Relaxed surfaces of In2Au2Pd5 (Cmcm)

Miller indices refer to the conventional cell with roughly a = 4.2 Å, b = 34.1 Å, c = 4.1 Å. A slab's termination, or an adsorbate's site, needn't be the most stable one. Unless it was free, the lattice is the bulk crystal's, which may come from another functional.

A (191) slab (20 Au, 20 In and 50 Pd atoms), relaxed in r2SCAN:
90
Lattice="5.9427 0 0 -1.4828 21.4582 0 0 0 23.7284" pbc="T T F"
Au 2.229 1.683 7.122
In 5.196 1.655 7.134
In 5.2 6.458 7.144
In -0.744 11.24 7.148
Au 2.228 11.261 7.143
Au 2.228 6.467 7.156
In -0.744 16.037 7.197
Au 2.227 16.049 7.198
Pd 0.744 4.056 7.277
Pd 3.716 4.059 7.274
Pd 3.712 8.85 7.311
Pd 0.743 8.851 7.307
Pd 0.739 13.633 7.3
Pd 3.713 13.636 7.302
Pd 0.717 18.367 7.348
Pd 3.74 18.379 7.342
Pd 2.217 20.748 7.263
Pd -0.73 20.755 7.261
Pd 0.75 2.208 9.518
Pd 3.708 2.205 9.519
In 2.231 4.632 9.533
Au 5.199 4.616 9.546
Pd 0.74 7.008 9.549
Pd 0.747 11.801 9.528
Pd 3.709 11.792 9.529
In 0.744 21.26 9.499
Au 3.715 21.275 9.518
Pd 3.716 7.011 9.55
In 2.226 9.427 9.565
Au 5.201 9.422 9.58
Au -0.748 14.217 9.575
In 2.231 14.242 9.566
Pd 0.743 16.569 9.563
Pd 3.715 16.567 9.552
Pd -0.744 18.927 9.607
Pd 2.233 18.918 9.592
Pd 0.742 0.372 11.835
Pd 3.713 0.378 11.836
Au 2.226 2.774 11.847
In 5.202 2.773 11.843
In -0.739 12.376 11.847
Au 2.228 12.369 11.848
Pd 0.741 5.178 11.863
Pd 3.715 5.172 11.865
Au 2.23 7.575 11.881
In 5.197 7.576 11.885
Pd 0.743 9.971 11.892
Pd 3.714 9.978 11.894
Pd 0.746 14.729 11.851
Pd 3.713 14.741 11.87
Pd -0.74 17.067 11.858
Pd 2.227 17.078 11.877
Au 0.745 19.438 11.881
In 3.712 19.432 11.882
Au 5.198 0.928 14.148
Pd 0.741 12.89 14.136
Pd 3.718 12.88 14.122
In 2.23 0.923 14.163
Pd 0.74 3.338 14.178
Pd 3.716 3.341 14.179
In 2.225 5.717 14.196
Au 5.199 5.733 14.183
Pd 0.748 8.144 14.209
Pd 3.706 8.141 14.21
In 2.229 10.547 14.23
Au 5.201 10.532 14.211
Pd -0.741 15.241 14.177
Pd 2.23 15.238 14.166
In 0.742 17.565 14.163
Au 3.721 17.59 14.153
Pd -0.735 20.015 14.2
Pd 2.227 20.006 14.201
Pd 0.744 1.499 16.418
Pd 3.713 1.499 16.421
Pd -0.767 13.428 16.387
Pd 2.256 13.44 16.381
Pd -0.74 18.172 16.426
Pd 2.234 18.174 16.429
Pd 0.74 6.29 16.454
Pd 3.712 6.294 16.452
Pd 0.756 11.059 16.465
Pd 3.703 11.053 16.468
Au 0.746 15.759 16.531
In 3.717 15.771 16.532
Au 2.229 3.882 16.572
In 5.199 3.892 16.584
Au 2.227 8.666 16.606
In 5.203 8.694 16.594
Au 0.745 20.546 16.585
In 3.718 20.567 16.581

A (001) slab (12 Au, 12 In and 30 Pd atoms), relaxed in r2SCAN:
54
Lattice="4.2017 0 0 2.1008 16.7831 0 0 0 24.8464" pbc="T T F"
In 4.202 2.691 7.112
Au 4.202 6.507 7.122
In 4.202 10.289 7.134
Au 4.202 14.036 7.114
Pd 2.101 0.939 7.294
Pd 2.101 4.576 7.252
Pd 2.101 8.435 7.259
Pd 2.101 12.127 7.255
Pd 2.101 15.874 7.291
In 2.101 6.5 9.223
In 2.101 14.052 9.248
Pd 4.202 0.925 9.304
Au 2.101 2.754 9.309
Pd 4.202 4.632 9.261
Pd 4.202 8.379 9.27
Au 2.101 10.282 9.288
Pd 4.202 12.177 9.271
Pd 4.202 15.845 9.29
Pd 2.101 8.376 11.346
Pd 2.101 12.163 11.349
Pd 2.101 0.894 11.372
In 4.202 2.752 11.376
Pd 2.101 4.66 11.353
Au 4.202 6.513 11.39
In 4.202 10.275 11.365
Au 4.202 14.031 11.399
Pd 2.101 15.851 11.388
Au 2.101 2.752 13.447
Pd 4.202 0.932 13.458
Pd 4.202 4.62 13.497
In 2.101 6.508 13.481
Pd 4.202 8.407 13.5
Au 2.101 10.27 13.457
Pd 4.202 12.123 13.493
In 2.101 14.031 13.471
Pd 4.202 15.889 13.474
Au 4.202 14.029 15.537
Pd 2.101 15.858 15.542
Pd 2.101 0.938 15.557
In 4.202 2.731 15.598
Pd 2.101 4.606 15.575
Au 4.202 6.501 15.558
Pd 2.101 8.404 15.576
In 4.202 10.284 15.624
Pd 2.101 12.151 15.586
Pd 4.202 0.909 17.556
Pd 4.202 4.656 17.591
Pd 4.202 8.348 17.587
Pd 4.202 12.207 17.594
Pd 4.202 15.844 17.552
Au 2.101 2.747 17.732
In 2.101 6.494 17.712
Au 2.101 10.276 17.724
In 2.101 14.093 17.734

A (110) slab (12 Au, 12 In and 30 Pd atoms), relaxed in r2SCAN:
54
Lattice="4.2026 0 0 0 16.914 0 0 0 26.6224" pbc="T T F"
Au 3.152 14.408 7.407
Pd 1.051 16.231 7.426
Pd 1.051 12.558 7.746
In 3.152 10.723 7.84
Pd 1.051 8.895 8.199
Au 3.152 6.961 8.303
In 3.152 3.205 8.708
Pd 1.051 5.066 8.666
Pd 1.051 1.522 9.033
Pd 3.152 16.602 9.227
In 1.051 14.708 9.517
Pd 3.152 12.834 9.752
Au 1.051 10.978 9.984
Pd 3.152 9.093 10.193
In 1.051 7.218 10.389
Pd 3.152 5.359 10.653
Au 1.051 3.498 10.908
Pd 3.152 1.684 11.097
Pd 1.051 16.811 11.323
Au 3.152 14.998 11.565
Pd 1.051 13.111 11.799
In 3.152 11.23 12.046
Pd 1.051 9.352 12.258
Au 3.152 7.489 12.512
Pd 1.051 5.63 12.725
In 3.152 3.742 12.976
Pd 1.051 1.942 13.196
Pd 3.152 0.146 13.427
In 1.051 15.259 13.647
Pd 3.152 13.372 13.897
Au 1.051 11.513 14.11
Pd 3.152 9.649 14.365
In 1.051 7.772 14.576
Pd 3.152 5.891 14.823
Au 1.051 4.004 15.058
Pd 3.152 2.191 15.3
Pd 1.051 0.404 15.525
Au 3.152 15.504 15.715
Pd 1.051 13.642 15.97
In 3.152 11.784 16.233
Pd 1.051 9.908 16.43
Au 3.152 8.024 16.638
Pd 1.051 6.168 16.87
In 3.152 4.294 17.106
Pd 1.051 2.399 17.395
Pd 3.152 0.565 17.589
In 1.051 15.796 17.914
Pd 3.152 13.936 17.956
Au 1.051 12.04 18.32
Pd 3.152 10.107 18.423
In 1.051 8.279 18.783
Pd 3.152 6.444 18.876
Pd 3.152 2.77 19.197
Au 1.051 4.593 19.215
